Relaxed structures: Fdd2 Sr3As4(110) on Fddd SrN6(001)

1 cell of Sr3As4(110) on 2 of SrN6(001), with [001] along [100]; the film is strained by +2.0% and −0.6% in the plane and −0.2% along its normal. The learned potential PET-MAD placed the film on the substrate, for up to three pairs of terminations. DFT then relaxed up to 6 Å on each side of the interface, with the rest of the substrate held and the rest of the film rigid, and the same atoms of each slab alone.

The strained slab of Fdd2 Sr3As4(110) alone (32 As and 24 Sr atoms), relaxed in r2SCAN+rVV10:
56
Lattice="6.1049 0 0 0 11.5673 0 0 0 35.84" pbc="T T F"
As 3.392 5.97 6.669
Sr 4.648 3.302 7.513
Sr 3.212 8.804 7.617
As 3.256 0.404 8.224
As 1.744 2.357 8.318
As 5.035 6.35 8.405
Sr 1.854 5.49 9.355
Sr 0.269 11.47 9.493
As 1.613 8.747 10.193
As 3.336 10.557 10.345
As 4.852 4.725 10.37
Sr 3.14 2.086 11.233
Sr 4.674 7.783 11.294
As 3.18 5.067 12.207
As 0.154 1.271 12.276
Sr 1.623 10.094 13.136
Sr 0.095 4.298 13.166
As 1.787 1.65 14.103
As 0.266 7.366 14.051
As 4.731 9.225 14.099
Sr 4.843 0.82 15.059
Sr 3.315 6.605 15.057
As 4.729 3.982 16.017
As 1.787 11.556 16.015
As 0.265 5.838 16.07
Sr 0.098 8.911 16.949
Sr 1.624 3.111 16.983
As 0.152 0.369 17.845
As 3.207 8.112 17.982
Sr 4.675 5.368 18.842
Sr 3.147 11.139 18.872
As 3.318 2.64 19.757
As 1.678 4.498 19.805
As 4.839 8.49 19.809
Sr 0.263 1.879 20.763
Sr 1.791 7.661 20.765
As 4.839 6.829 21.721
As 1.677 10.823 21.723
As 3.317 1.111 21.776
Sr 3.15 4.184 22.655
Sr 4.676 9.951 22.689
As 3.204 7.21 23.55
As 0.154 3.385 23.688
Sr 1.625 0.676 24.531
Sr 0.081 6.402 24.578
As 1.829 3.775 25.477
As 0.286 9.487 25.485
As 4.663 11.301 25.635
Sr 3.315 8.578 26.316
Sr 4.899 2.99 26.495
As 1.988 2.118 27.397
As 4.8 6.134 27.49
As 0.224 8.083 27.602
Sr 0.169 11.233 28.204
Sr 1.604 5.189 28.315
As 0.362 2.515 29.172
